Relaxed structures from a DFT study of these cases:
- Mg on In's site with added H near the interface of amorphous HfO2 on amorphous In3GaZn2O8
- Mg on In's site near the interface of amorphous HfO2 on amorphous In3GaZn2O8

They can include metastable forms and reference structures, such as a clean host or a free molecule. Learned potentials proposed many of the starting structures, and made any amorphous part.

A periodic cell (Ga10Hf40In29MgO160Zn20, charge +1), relaxed in r2SCAN:
260
Lattice="11 0 0 0 11 0 0 0 26.6804" pbc="T T T"
O 7.897 0.951 0
O 4.333 5.711 0.337
In 1.719 9.232 0.258
O 5.058 10.991 0.519
Ga 0.833 4.066 0.741
O 3.46 8.235 0.74
In 9.618 1.818 0.948
O 10.51 5.382 0.926
Zn 5.057 1.866 1.042
O 0.397 7.77 1.136
O 6.973 5.283 1.442
Zn 6.901 7.382 1.425
O 7.419 9.62 1.476
O 8.849 7.319 1.604
In 9.606 9.375 1.802
O 0.556 2.601 1.914
O 0.693 10.192 1.91
In 1.861 0.935 1.97
O 1.925 5.011 2.02
In 4.852 9.478 1.95
In 3.648 6.478 2.116
Zn 7.209 0.412 2.207
In 8.861 5.247 2.327
O 3.542 2.156 2.353
Ga 0.717 6.432 2.403
O 9.218 0.393 2.493
Zn 5.892 4.097 2.461
O 6.352 2.24 2.552
O 9.09 3.179 2.759
O 5.379 7.583 2.776
O 3.129 10.404 2.937
Zn 2.995 3.755 3.287
O 2.103 7.302 3.312
O 4.563 4.988 3.497
O 5.805 10.678 3.52
Zn 4.307 0.891 3.727
O 10.511 5.862 3.679
In 1.546 9.227 3.698
In 10.94 3.405 3.943
O 10.267 9.073 3.909
Zn 7.713 2.384 3.977
O 0.659 1.284 4.225
O 7.888 5.615 4.235
In 9.947 0.117 4.525
In 5.79 6.557 4.653
In 9.259 7.351 4.688
O 1.843 3.769 4.848
O 7.301 8.069 4.925
O 8.013 0.669 4.991
In 6.645 9.928 5.299
O 3.542 1.421 5.37
O 9.753 3.635 5.633
O 7.024 3.068 5.694
O 3.862 6.869 5.698
Ga 8.059 4.63 5.839
O 1.85 9.196 5.761
In 1.565 1.435 6.127
In 2.645 5.201 6.143
O 4.725 9.702 6.312
O 6.313 5.474 6.358
O 10.725 0.113 6.532
Ga 3.365 8.433 6.499
O 9.943 7.965 6.565
Ga 4.244 0.442 6.754
Zn 5.471 3.59 6.903
Zn 0.326 9.25 6.945
In 7.592 1.424 6.996
O 0.935 5.532 7.247
O 7.385 10.35 7.219
O 5.519 1.553 7.425
O 8.813 5.368 7.432
O 3.784 4.237 7.548
In 10.513 3.993 7.639
O 2.696 0.41 7.726
O 0.855 2.351 7.917
Ga 9.222 7.083 7.954
O 9.052 2.342 8.104
Zn 6.513 6.034 8.155
O 2.888 8.104 8.307
In 10.368 0.664 8.542
Zn 1.425 6.569 8.742
O 6.347 4.055 8.795
O 7.634 7.584 8.765
O 0.499 9.718 8.906
In 6.987 9.668 9.091
In 2.612 10.059 9.316
Zn 5.349 1.281 9.413
Zn 2.096 2.155 9.389
O 10.562 7.109 9.351
In 4.35 4.512 9.61
O 7.217 1.199 9.705
O 5.355 6.438 9.692
O 9.004 10.137 9.668
O 4.804 10.317 9.683
In 8.017 3.386 9.777
O 10.035 4.304 9.785
O 3.987 2.486 9.889
Mg 3.765 7.404 10.005
O 2.599 5.831 10.114
Ga 10.28 8.888 10.18
O 10.435 1.239 10.513
O 2.302 0.566 10.7
Ga 9.763 5.936 10.798
O 1.659 3.101 11.144
In 6.904 7.067 11.074
O 2.654 8.642 11.073
O 6.604 9.132 11.123
In 8.498 0.643 11.243
O 7.985 5.293 11.178
O 9.096 7.715 11.278
Ga 5.147 10.169 11.638
In 10.647 3.077 11.665
Zn 0.76 0.356 11.797
O 8.53 2.74 11.774
In 3.567 1.991 11.943
O 10.991 9.509 11.875
O 4.061 4.179 11.995
In 2.07 4.967 12.001
O 10.901 5.35 12.145
O 3.506 9.254 12.142
O 5.453 0.939 12.227
O 5.361 6.832 12.53
Zn 8.076 4.272 12.934
In 1.399 8.367 12.952
O 8.152 10.69 13.009
O 10.842 1.443 13.126
In 9.136 8.795 13.098
Ga 5.007 5.182 13.205
O 2.204 6.501 13.467
O 2.64 1.03 13.559
O 6.383 4.102 13.735
O 5.257 9.894 13.691
O 1.197 3.9 13.864
O 10.673 7.598 13.933
O 7.711 7.691 14.035
Zn 5.84 8.033 13.996
Hf 6.388 0.466 14.251
O 9.299 4.625 14.37
Hf 0.102 5.646 14.385
Zn 3.404 10.402 14.371
Zn 9.81 0.703 14.703
Hf 1.202 2.054 14.677
O 2.276 8.78 14.802
O 4.332 5.321 14.956
O 5.205 1.95 15.067
O 8.1 0.42 15.389
Hf 3.139 6.961 15.438
O 0.505 10.921 15.354
Zn 8.334 6.752 15.548
O 10.441 2.421 15.649
Hf 5.84 3.923 15.729
O 4.895 7.995 15.689
O 1.533 5.819 15.957
O 2.464 2.427 16.213
O 10.041 5.983 16.242
O 5.865 10.799 16.183
O 7.512 2.811 16.318
O 6.983 5.466 16.34
O 3.117 10.771 16.309
Hf 9.278 3.896 16.396
Hf 1.373 9.749 16.684
Hf 4.354 1.254 16.849
O 7.651 7.961 17.035
Hf 5.819 8.956 17.21
Hf 7.799 0.935 17.321
O 4.707 3.422 17.316
O 2.523 7.82 17.343
O 10.817 8.307 17.385
O 0.108 4.105 17.607
Hf 0.637 6.432 17.709
O 9.495 10.697 17.65
Hf 1.988 3.332 17.914
O 8.623 4.654 18.19
O 5.954 1.298 18.315
O 9.221 2.078 18.269
Hf 7.087 6.033 18.325
Hf 9.045 8.825 18.331
O 5.315 7.401 18.424
O 4.499 9.911 18.535
O 7.236 10.048 18.523
O 1.298 10.685 18.483
O 3.362 1.917 18.671
O 2.176 5.169 18.756
O 0.883 2.139 19.131
Hf 10.478 0.566 19.244
O 5.984 4.839 19.335
Hf 5.244 3.025 19.435
Hf 10.025 3.678 19.438
Hf 3.598 8.15 19.366
O 10.665 5.868 19.518
O 8.347 7.197 19.481
O 1.467 7.711 19.75
O 10.009 9.495 19.999
Hf 5.908 10.716 20.046
Hf 2.504 0.677 20.079
O 6.816 2.445 20.512
O 4.512 1.04 20.726
O 9.814 1.941 20.72
O 8.69 4.511 20.728
Hf 1.514 5.774 20.664
O 3.617 6.594 20.668
O 2.717 9.702 20.731
O 5.098 9.053 20.925
O 0.641 0.185 21.011
O 4.284 3.696 21.134
O 0.467 3.992 21.051
Hf 9.281 6.352 21.145
Hf 0.7 9.075 21.198
O 7.341 10.675 21.397
O 2.297 1.929 21.712
O 0.087 6.977 21.899
Hf 7.486 3.479 22.004
Hf 0.315 2.141 22.081
O 8.017 7.616 22.099
Hf 4.393 5.491 22.211
O 6.404 5.198 22.392
O 2.256 5.631 22.549
Hf 4.144 2.146 22.644
Hf 3.905 9.126 22.585
Hf 8.196 9.529 22.676
O 1.957 8.557 22.825
O 10.209 9.404 22.803
O 4.184 0.024 23.118
O 8.847 5.36 23.092
O 6.182 2.354 23.264
O 8.884 2.604 23.295
O 4.799 7.36 23.286
O 4.028 4.048 23.618
O 0.599 0.662 23.732
O 0.433 3.241 23.819
Hf 7.249 6.58 23.806
Hf 1.342 6.862 23.832
O 7.263 8.64 24.279
O 8.601 10.914 24.282
Hf 9.721 4.191 24.544
O 3.209 1.833 24.562
Hf 7.504 1.705 24.695
Hf 10.5 10.243 24.697
O 6.123 0.178 24.931
O 10.921 5.899 24.912
O 3.732 9.185 24.869
O 5.749 5.78 25.007
O 2.792 6.29 25.064
O 0.574 8.491 25.246
Hf 4.116 0.107 25.255
Hf 1.17 1.885 25.269
O 8.056 3.495 25.523
O 8.389 6.26 25.511
Hf 3.862 4.292 25.589
Hf 4.474 7.363 25.591
Hf 7.272 9.87 26.076
O 10.833 0.561 26.212
O 10.601 3.116 26.201
O 9.284 9.134 26.229
O 5.315 3.124 26.319
O 2.174 3.495 26.293
Zn 6.765 4.686 26.306
Hf 10.024 7.102 26.355
O 2.374 0.291 26.508
O 6.021 8.278 26.573

A periodic cell (Ga10Hf40In29MgO160Zn20, charge +1), relaxed in r2SCAN:
260
Lattice="11 0 0 0 11 0 0 0 26.6804" pbc="T T T"
O 4.338 5.722 0.337
In 1.715 9.232 0.252
O 5.056 0.002 0.506
Ga 0.83 4.073 0.74
O 3.462 8.242 0.73
O 10.505 5.388 0.927
In 9.618 1.825 0.953
Zn 5.068 1.872 1.05
O 0.393 7.78 1.134
O 6.986 5.288 1.439
Zn 6.895 7.378 1.416
O 7.403 9.641 1.474
O 8.842 7.329 1.587
In 9.59 9.384 1.796
In 1.874 0.948 1.929
O 0.563 2.603 1.911
In 4.861 9.489 1.94
O 0.676 10.215 1.885
O 1.929 5.034 1.995
In 3.65 6.493 2.118
Zn 7.205 0.424 2.23
In 8.866 5.261 2.344
O 3.55 2.165 2.358
Ga 0.718 6.441 2.403
O 9.209 0.402 2.493
O 6.38 2.258 2.538
Zn 5.897 4.107 2.455
O 9.106 3.192 2.769
O 5.384 7.596 2.768
O 3.12 10.413 2.895
Zn 3.003 3.775 3.273
O 2.099 7.325 3.303
O 4.577 5.003 3.487
O 5.785 10.698 3.521
Zn 4.261 0.878 3.746
O 10.505 5.896 3.68
In 1.52 9.251 3.655
O 10.246 9.082 3.895
Zn 7.717 2.418 3.986
In 10.952 3.396 3.963
O 0.633 1.291 4.253
O 7.89 5.625 4.254
In 9.926 0.113 4.53
In 5.793 6.568 4.654
In 9.257 7.367 4.702
O 1.842 3.858 4.801
O 7.301 8.091 4.912
O 7.996 0.688 4.989
In 6.63 9.943 5.296
O 3.493 1.402 5.388
O 9.77 3.654 5.648
O 3.846 6.898 5.644
O 7.032 3.102 5.705
O 1.84 9.323 5.701
Ga 8.079 4.653 5.871
In 2.62 5.241 6.14
In 1.528 1.29 6.161
O 4.716 9.722 6.304
O 6.329 5.525 6.384
Ga 3.33 8.467 6.428
O 10.687 0.054 6.543
O 9.964 7.935 6.585
Ga 4.244 0.457 6.772
Zn 5.485 3.633 6.907
In 7.587 1.436 6.994
Zn 0.37 9.2 6.98
O 7.364 10.361 7.221
O 5.515 1.59 7.413
O 0.988 5.511 7.37
O 3.794 4.285 7.524
O 8.841 5.335 7.472
In 10.551 3.975 7.659
O 2.719 0.398 7.789
O 0.842 2.288 7.923
Ga 9.25 7.044 7.979
O 9.052 2.337 8.105
Zn 6.407 6.096 8.186
O 2.729 8.141 8.157
In 10.335 0.632 8.547
O 6.317 4.11 8.819
Zn 1.583 6.628 8.809
O 7.638 7.557 8.774
O 0.48 9.725 8.937
In 6.949 9.627 9.072
In 2.664 9.935 9.307
Zn 5.346 1.327 9.399
Zn 2.12 2.042 9.365
O 10.587 7.089 9.379
In 4.293 4.556 9.576
O 7.209 1.251 9.708
O 8.956 10.108 9.675
O 4.851 10.361 9.669
In 7.997 3.392 9.769
O 10.039 4.265 9.807
O 5.282 6.506 9.769
O 3.97 2.513 9.886
Ga 10.263 8.876 10.178
O 2.635 5.842 10.276
O 10.413 1.183 10.523
O 2.348 0.47 10.707
Ga 9.79 5.908 10.797
In 6.953 7.041 11.04
Mg 3.933 7.17 11.034
O 2.556 8.604 11.093
O 6.596 9.093 11.131
In 8.462 0.62 11.236
O 1.634 3.007 11.151
O 7.998 5.265 11.189
O 9.093 7.683 11.283
In 10.615 3.018 11.64
Ga 5.164 10.18 11.601
Zn 0.77 0.325 11.775
O 8.508 2.712 11.782
In 3.555 1.951 11.931
O 10.935 9.5 11.897
O 4.028 4.116 12.064
In 2.019 4.849 12.064
O 3.603 9.073 12.079
O 5.453 0.928 12.236
O 10.877 5.307 12.179
O 5.286 6.767 12.507
Zn 8.074 4.24 12.935
In 1.321 8.34 12.969
O 8.119 10.667 13.013
O 10.843 1.408 13.125
In 9.092 8.771 13.091
Ga 4.983 5.107 13.252
O 2.264 6.509 13.415
O 2.635 0.984 13.557
O 5.242 9.86 13.659
O 6.394 4.093 13.771
O 1.188 3.873 13.901
O 10.624 7.557 13.946
O 7.674 7.605 13.985
Zn 5.823 8.009 13.978
Hf 6.37 0.441 14.25
O 9.272 4.589 14.395
Hf 0.057 5.608 14.397
Zn 3.403 10.366 14.369
Zn 9.792 0.683 14.689
Hf 1.191 2.002 14.683
O 2.255 8.766 14.78
O 4.318 5.295 14.989
O 5.2 1.932 15.079
O 8.083 0.413 15.389
Hf 3.124 6.947 15.425
O 0.488 10.898 15.359
Zn 8.304 6.718 15.54
O 10.433 2.391 15.651
O 4.883 7.978 15.67
Hf 5.833 3.897 15.762
O 1.508 5.82 15.933
O 2.456 2.391 16.216
O 5.841 10.763 16.164
O 7.5 2.795 16.342
O 10.017 5.958 16.252
O 3.105 10.741 16.305
Hf 9.274 3.864 16.415
O 6.962 5.452 16.358
Hf 1.361 9.729 16.691
Hf 4.337 1.222 16.852
O 7.649 7.951 17.015
Hf 5.811 8.932 17.202
Hf 7.796 0.919 17.326
O 4.678 3.404 17.331
O 2.51 7.809 17.326
O 10.807 8.29 17.382
O 0.111 4.09 17.604
Hf 0.63 6.414 17.704
O 9.489 10.684 17.652
Hf 1.994 3.314 17.913
O 8.617 4.638 18.2
O 5.946 1.276 18.309
O 9.224 2.069 18.261
Hf 7.079 6.016 18.335
Hf 9.037 8.809 18.327
O 5.309 7.383 18.418
O 4.493 9.895 18.524
O 7.226 10.029 18.511
O 1.289 10.671 18.483
O 3.355 1.889 18.671
O 2.172 5.16 18.746
O 0.883 2.127 19.131
Hf 10.476 0.555 19.243
O 5.978 4.818 19.337
Hf 5.236 3.002 19.44
Hf 10.027 3.669 19.443
Hf 3.596 8.139 19.369
O 10.663 5.859 19.515
O 8.34 7.189 19.478
O 1.47 7.703 19.744
O 10.006 9.482 19.994
Hf 5.899 10.698 20.038
Hf 2.497 0.667 20.087
O 6.819 2.434 20.503
O 4.512 1.032 20.722
O 9.811 1.933 20.716
O 8.693 4.505 20.73
Hf 1.515 5.766 20.66
O 3.616 6.577 20.661
O 2.713 9.694 20.729
O 5.087 9.037 20.914
O 0.634 0.175 21.011
O 0.468 3.984 21.047
O 4.281 3.687 21.136
Hf 9.279 6.348 21.146
Hf 0.695 9.066 21.196
O 7.336 10.662 21.382
O 2.292 1.921 21.712
O 0.088 6.972 21.892
Hf 7.48 3.473 21.997
Hf 0.309 2.134 22.083
O 8.014 7.615 22.091
Hf 4.393 5.487 22.215
O 6.404 5.195 22.388
O 2.253 5.628 22.547
Hf 4.141 2.143 22.646
Hf 3.9 9.122 22.587
Hf 8.195 9.528 22.67
O 1.955 8.553 22.823
O 10.209 9.399 22.8
O 4.184 0.022 23.11
O 8.851 5.368 23.088
O 6.18 2.352 23.256
O 8.885 2.607 23.284
O 4.796 7.357 23.279
O 4.028 4.046 23.622
O 0.596 0.663 23.725
O 0.429 3.243 23.814
Hf 7.249 6.583 23.803
Hf 1.341 6.859 23.833
O 7.261 8.643 24.271
O 8.602 10.917 24.267
Hf 9.718 4.197 24.541
O 3.206 1.83 24.555
Hf 7.508 1.706 24.688
Hf 10.497 10.245 24.694
O 6.124 0.181 24.92
O 10.922 5.899 24.915
O 3.732 9.185 24.86
O 5.749 5.783 25.003
O 2.792 6.291 25.062
Hf 4.117 0.109 25.25
O 0.571 8.493 25.241
Hf 1.165 1.892 25.262
O 8.048 3.502 25.506
O 8.389 6.263 25.503
Hf 3.861 4.299 25.594
Hf 4.475 7.367 25.591
Hf 7.27 9.881 26.073
O 10.829 0.571 26.202
O 10.597 3.124 26.2
O 9.279 9.143 26.224
O 5.311 3.132 26.324
O 2.172 3.493 26.291
Zn 6.765 4.689 26.306
Hf 10.019 7.106 26.358
O 2.37 0.291 26.493
O 6.024 8.284 26.566
O 7.905 0.958 26.664

A periodic cell (Ga10Hf40In29MgO160Zn20, charge -1), relaxed in r2SCAN:
260
Lattice="11 0 0 0 11 0 0 0 26.6804" pbc="T T T"
O 4.344 5.743 0.322
In 1.72 9.255 0.262
O 5.06 0.011 0.508
Ga 0.836 4.085 0.743
O 3.471 8.264 0.718
O 10.502 5.395 0.907
In 9.617 1.838 0.954
Zn 5.068 1.874 1.093
O 0.396 7.788 1.121
O 7.004 5.296 1.425
Zn 6.896 7.384 1.42
O 7.406 9.666 1.477
O 8.844 7.342 1.572
In 9.604 9.39 1.79
O 0.583 2.615 1.914
O 0.693 10.219 1.894
In 1.877 0.959 1.995
O 1.939 5.058 1.975
In 4.86 9.511 1.957
In 3.655 6.507 2.105
Zn 7.217 0.413 2.315
In 8.882 5.263 2.343
O 3.571 2.16 2.431
Ga 0.728 6.459 2.404
O 9.229 0.407 2.479
O 6.436 2.275 2.507
Zn 5.933 4.117 2.47
O 9.143 3.196 2.76
O 5.38 7.61 2.752
O 3.121 10.41 2.926
Zn 3.029 3.804 3.306
O 2.11 7.351 3.28
O 4.6 5.025 3.459
O 5.771 10.707 3.548
O 10.499 5.931 3.66
In 1.521 9.256 3.7
Zn 4.226 0.847 3.855
O 10.249 9.087 3.876
Zn 7.753 2.446 3.984
In 10.998 3.373 3.995
O 7.878 5.617 4.233
O 0.692 1.264 4.258
In 9.934 0.123 4.522
In 5.756 6.586 4.669
In 9.227 7.375 4.673
O 1.851 3.977 4.785
O 7.993 0.693 4.944
O 7.273 8.105 4.855
In 6.627 9.947 5.339
O 3.485 1.332 5.508
O 9.779 3.644 5.633
O 7.033 3.098 5.686
O 3.818 6.923 5.658
O 1.835 9.329 5.748
Ga 8.07 4.652 5.861
In 1.529 1.115 6.245
In 2.598 5.276 6.247
O 4.731 9.712 6.328
O 6.311 5.522 6.365
O 10.638 0.032 6.515
O 9.906 7.932 6.541
Ga 3.336 8.478 6.521
Ga 4.245 0.406 6.938
Zn 5.491 3.591 6.912
In 7.611 1.434 6.98
Zn 0.321 9.163 6.996
O 7.449 10.36 7.215
O 5.552 1.572 7.429
O 8.823 5.316 7.43
O 3.822 4.26 7.523
O 1.013 5.526 7.512
In 10.571 3.977 7.677
O 2.712 0.277 7.917
O 0.849 2.249 7.916
Ga 9.135 7.057 7.93
O 9.075 2.327 8.082
Zn 6.34 6.082 8.174
O 2.797 8.093 8.233
In 10.305 0.584 8.572
O 7.537 7.583 8.718
O 6.331 4.068 8.8
O 0.471 9.777 8.855
Zn 1.487 6.709 9.043
In 7.008 9.674 9.111
O 10.384 7.01 9.274
Zn 2.136 1.925 9.353
Zn 5.407 1.315 9.46
In 4.307 4.503 9.589
In 2.607 9.739 9.566
O 4.957 10.38 9.583
O 7.281 1.218 9.713
O 9.034 10.042 9.743
In 8.009 3.364 9.769
O 10.032 4.239 9.799
O 5.307 6.446 9.789
O 3.979 2.464 9.884
O 2.724 5.75 10.299
Ga 10.48 8.797 10.262
O 10.428 1.217 10.525
O 2.311 0.443 10.75
O 1.234 8.03 10.681
Ga 9.793 5.919 10.777
In 6.981 7.061 11.009
Mg 3.929 7.187 10.983
O 1.654 2.981 11.174
O 8 5.265 11.171
O 6.617 9.09 11.176
In 8.527 0.574 11.261
O 9.142 7.669 11.334
O 3.525 9.016 11.535
In 10.614 3.051 11.603
Ga 5.072 10.07 11.559
Zn 0.752 0.383 11.849
O 8.498 2.701 11.787
In 3.544 1.922 11.932
O 4.053 4.05 12.115
In 2.05 4.832 12.069
O 10.804 9.704 12.098
O 5.397 0.852 12.217
O 10.874 5.255 12.166
O 5.299 6.772 12.507
In 1.414 8.345 12.738
Zn 8.098 4.245 12.914
O 8.054 10.7 13.045
In 9.144 8.796 13.111
O 10.808 1.511 13.16
Ga 4.993 5.113 13.24
O 2.312 6.495 13.412
O 2.602 0.995 13.582
O 5.175 9.836 13.673
O 6.427 4.13 13.783
O 1.228 3.91 13.938
O 10.721 7.554 13.894
Zn 5.83 8.016 13.955
O 7.699 7.711 14.058
Hf 6.346 0.399 14.189
Zn 3.37 10.369 14.349
O 9.26 4.653 14.403
Hf 0.079 5.65 14.37
Zn 9.766 0.725 14.676
Hf 1.177 2.046 14.68
O 2.245 8.777 14.699
O 4.336 5.302 14.991
O 5.221 1.943 15.073
O 8.064 0.444 15.396
Hf 3.12 6.962 15.361
O 0.463 10.948 15.39
Zn 8.323 6.724 15.533
O 10.423 2.43 15.677
Hf 5.84 3.911 15.744
O 4.888 7.967 15.672
O 1.528 5.846 15.939
O 2.464 2.403 16.222
O 5.834 10.764 16.166
O 10.039 5.993 16.26
O 3.104 10.751 16.303
O 7.51 2.828 16.369
Hf 9.278 3.907 16.4
O 6.977 5.464 16.362
Hf 1.361 9.748 16.65
Hf 4.344 1.236 16.824
O 7.645 7.951 17.037
Hf 5.809 8.938 17.18
Hf 7.792 0.941 17.311
O 4.684 3.418 17.329
O 2.507 7.837 17.321
O 10.804 8.313 17.383
O 0.121 4.113 17.611
Hf 0.642 6.444 17.689
O 9.481 10.697 17.655
Hf 2.004 3.332 17.905
O 8.629 4.659 18.208
O 5.942 1.287 18.304
O 9.228 2.074 18.281
Hf 7.083 6.03 18.328
Hf 9.034 8.824 18.324
O 5.305 7.392 18.421
O 4.492 9.899 18.528
O 7.224 10.038 18.514
O 1.288 10.676 18.475
O 3.36 1.907 18.669
O 2.187 5.176 18.753
O 0.89 2.139 19.126
Hf 10.48 0.566 19.231
O 5.982 4.83 19.337
Hf 3.586 8.147 19.331
Hf 5.237 3.013 19.423
Hf 10.037 3.677 19.432
O 10.672 5.873 19.52
O 8.346 7.198 19.483
O 1.464 7.715 19.742
O 10.003 9.492 20
Hf 5.907 10.708 20.026
Hf 2.502 0.673 20.067
O 6.821 2.448 20.499
O 4.517 1.044 20.716
O 9.824 1.94 20.722
O 8.708 4.509 20.735
Hf 1.519 5.778 20.651
O 3.616 6.604 20.663
O 2.722 9.701 20.719
O 5.107 9.058 20.924
O 0.644 0.184 21.006
O 0.479 3.994 21.048
O 4.284 3.7 21.129
Hf 9.289 6.355 21.136
Hf 0.702 9.078 21.186
O 7.345 10.681 21.379
O 2.301 1.928 21.702
O 0.092 6.984 21.895
Hf 7.481 3.486 21.989
Hf 0.322 2.145 22.077
O 8.025 7.623 22.089
Hf 4.395 5.499 22.203
O 6.408 5.21 22.379
O 2.258 5.638 22.544
Hf 4.145 2.152 22.636
Hf 3.91 9.136 22.572
Hf 8.204 9.538 22.657
O 1.962 8.567 22.816
O 10.219 9.408 22.796
O 4.188 0.035 23.107
O 8.853 5.377 23.087
O 6.182 2.363 23.251
O 8.888 2.619 23.279
O 4.803 7.369 23.277
O 4.035 4.058 23.617
O 0.607 0.673 23.727
O 0.431 3.249 23.815
Hf 7.254 6.597 23.799
Hf 1.346 6.875 23.824
O 8.612 10.929 24.248
O 7.269 8.66 24.262
O 3.208 1.841 24.549
Hf 9.723 4.207 24.538
Hf 7.521 1.712 24.677
Hf 10.503 10.254 24.689
O 6.128 0.194 24.918
O 10.927 5.911 24.904
O 3.742 9.204 24.855
O 5.756 5.791 24.996
O 2.799 6.309 25.053
O 0.58 8.508 25.238
Hf 4.121 0.125 25.253
Hf 1.172 1.895 25.271
O 8.046 3.515 25.496
O 8.395 6.279 25.492
Hf 3.864 4.314 25.589
Hf 4.484 7.385 25.585
Hf 7.275 9.901 26.079
O 10.837 0.572 26.201
O 10.599 3.127 26.2
O 9.282 9.156 26.217
O 5.29 3.14 26.349
O 2.171 3.513 26.279
Zn 6.756 4.688 26.304
Hf 10.023 7.115 26.353
O 2.381 0.318 26.505
O 7.929 0.966 26.632
O 6.041 8.291 26.556
